Relaxed structures: Fm-3m Ag(111) on Pnma GeS(100)

9 cells of Ag(111) on 4 of GeS(100), with [1-10] along [021]; the film is strained by +1.8% and −4.0% in the plane and +1.0% along its normal. The learned potential PET-MAD placed the film on the substrate, for up to three pairs of terminations. DFT then relaxed up to 6 Å on each side of the interface, with the rest of the substrate held and the rest of the film rigid, and the same atoms of each slab alone.

The interface (Ag45Ge40S40), relaxed in r2SCAN+rVV10:
125
Lattice="7.2042 4.4093 0 -7.2042 4.4093 0 0 0 50.4" pbc="T T F"
Ge -0.901 2.646 7.243
Ge 2.701 2.646 7.243
Ge -0.901 7.055 7.243
Ge 2.701 7.055 7.243
S -6.301 4.247 7.553
S -2.699 4.247 7.553
S 0.903 4.247 7.553
S 4.505 4.247 7.553
S -0.897 2.056 9.585
S 2.705 2.056 9.585
S -0.897 6.465 9.585
S 2.705 6.465 9.585
Ge -6.3 4.867 9.886
Ge -2.698 4.867 9.886
Ge 0.904 4.867 9.886
Ge 4.506 4.867 9.886
Ge -4.503 3.83 12.608
Ge -0.9 3.83 12.608
Ge 2.702 3.83 12.608
Ge -0.901 8.239 12.608
S -2.702 2.235 12.903
S 0.9 2.235 12.903
S -2.702 6.644 12.903
S 0.901 6.644 12.903
S -4.503 4.44 14.973
S -0.9 4.44 14.973
S 2.702 4.44 14.973
S 6.304 4.44 14.973
Ge 0.9 1.626 15.268
Ge -2.702 6.035 15.268
Ge 0.901 6.035 15.268
Ge 4.503 6.035 15.268
Ge -4.503 2.784 17.867
Ge -0.901 2.784 17.867
Ge 2.702 2.784 17.867
Ge -0.9 7.193 17.867
S -6.304 4.379 18.162
S -2.702 4.379 18.162
S 0.901 4.379 18.162
S 4.503 4.379 18.162
S -0.9 2.174 20.232
S 2.702 2.174 20.232
S -0.901 6.584 20.232
S 2.702 6.584 20.232
Ge 0.9 0.579 20.527
Ge -2.702 4.988 20.527
Ge 0.9 4.988 20.527
Ge 4.503 4.988 20.527
Ge -4.503 3.83 23.126
Ge -0.9 3.83 23.126
Ge 2.702 3.83 23.126
Ge -0.901 8.239 23.126
S -2.702 2.235 23.422
S 0.9 2.235 23.422
S -2.702 6.644 23.422
S 0.901 6.644 23.422
S -4.503 4.44 25.491
S -0.9 4.44 25.491
S 2.702 4.44 25.491
S 6.304 4.44 25.491
Ge 0.9 1.626 25.787
Ge -2.702 6.035 25.787
Ge 0.901 6.035 25.787
Ge 4.503 6.035 25.787
Ge -0.898 2.695 28.428
Ge 2.693 2.706 28.402
Ge -0.905 7.11 28.406
Ge 2.712 7.112 28.406
S -6.304 4.272 28.712
S -2.695 4.282 28.718
S 0.895 4.289 28.725
S 4.503 4.275 28.71
S -0.897 2.081 30.838
S 2.68 2.116 30.803
S -0.908 6.521 30.836
S 2.732 6.528 30.815
Ge -6.292 4.895 31.132
Ge -2.718 4.94 31.121
Ge 4.495 4.895 31.14
Ge 0.917 4.956 31.117
Ag 1.363 2.047 33.745
Ag -1.083 3.477 33.696
Ag 3.747 3.538 33.677
Ag -3.435 4.982 33.739
Ag 6.112 5.022 33.748
Ag -1.058 6.478 33.696
Ag 3.667 6.462 33.727
Ag 1.31 7.98 33.675
Ag 1.296 4.957 33.75
Ag 0.629 6.474 36.043
Ag 0.615 0.583 36.079
Ag -1.798 2.061 36.072
Ag 3.035 2.057 36.057
Ag -4.189 3.529 36.059
Ag 0.614 3.505 36.076
Ag 5.427 3.513 36.058
Ag -1.762 4.992 36.059
Ag 3.016 4.978 36.067
Ag -0.12 2.051 38.408
Ag -2.522 3.521 38.408
Ag 2.281 3.521 38.408
Ag -4.923 4.991 38.408
Ag -0.12 4.991 38.408
Ag 4.682 4.991 38.408
Ag -2.522 6.461 38.408
Ag 2.281 6.461 38.408
Ag -0.12 7.93 38.408
Ag -0.851 0.582 40.77
Ag -3.252 2.052 40.77
Ag 1.551 2.052 40.77
Ag -5.653 3.522 40.77
Ag -0.851 3.522 40.77
Ag 3.952 3.522 40.77
Ag -3.252 4.992 40.77
Ag 1.551 4.992 40.77
Ag -0.851 6.461 40.77
Ag 0.807 0.582 43.159
Ag -1.595 2.052 43.159
Ag 3.208 2.052 43.159
Ag -3.996 3.522 43.159
Ag 0.807 3.522 43.159
Ag 5.609 3.522 43.159
Ag -1.595 4.991 43.159
Ag 3.208 4.991 43.159
Ag 0.807 6.461 43.159

The strained slab of Fm-3m Ag(111) alone (Ag45), relaxed in r2SCAN+rVV10:
45
Lattice="7.2042 4.4093 0 -7.2042 4.4093 0 0 0 23.04" pbc="T T F"
Ag 1.345 2.041 6.819
Ag -1.057 3.51 6.819
Ag 3.746 3.51 6.819
Ag -3.458 4.981 6.819
Ag 1.345 4.98 6.819
Ag 6.148 4.98 6.819
Ag -1.056 6.45 6.819
Ag 3.746 6.45 6.819
Ag 1.345 7.92 6.819
Ag 0.632 0.571 9.176
Ag -1.769 2.041 9.176
Ag 3.034 2.041 9.176
Ag -4.171 3.511 9.176
Ag 0.633 3.51 9.177
Ag 5.435 3.51 9.176
Ag -1.769 4.98 9.176
Ag 3.033 4.98 9.176
Ag 0.632 6.45 9.176
Ag -0.104 2.041 11.52
Ag -2.505 3.511 11.52
Ag 2.297 3.511 11.52
Ag -4.907 4.98 11.52
Ag -0.104 4.98 11.52
Ag 4.699 4.98 11.52
Ag -2.505 6.45 11.52
Ag 2.297 6.45 11.52
Ag -0.104 7.92 11.52
Ag -0.834 0.572 13.882
Ag -3.236 2.042 13.882
Ag 1.567 2.042 13.882
Ag -5.637 3.511 13.882
Ag -0.834 3.511 13.882
Ag 3.969 3.511 13.882
Ag -3.236 4.981 13.882
Ag 1.567 4.981 13.882
Ag -0.834 6.451 13.882
Ag 0.823 0.572 16.271
Ag -1.578 2.041 16.271
Ag 3.224 2.041 16.271
Ag -3.98 3.511 16.271
Ag 0.823 3.511 16.271
Ag 5.626 3.511 16.271
Ag -1.578 4.981 16.271
Ag 3.224 4.981 16.271
Ag 0.823 6.451 16.271
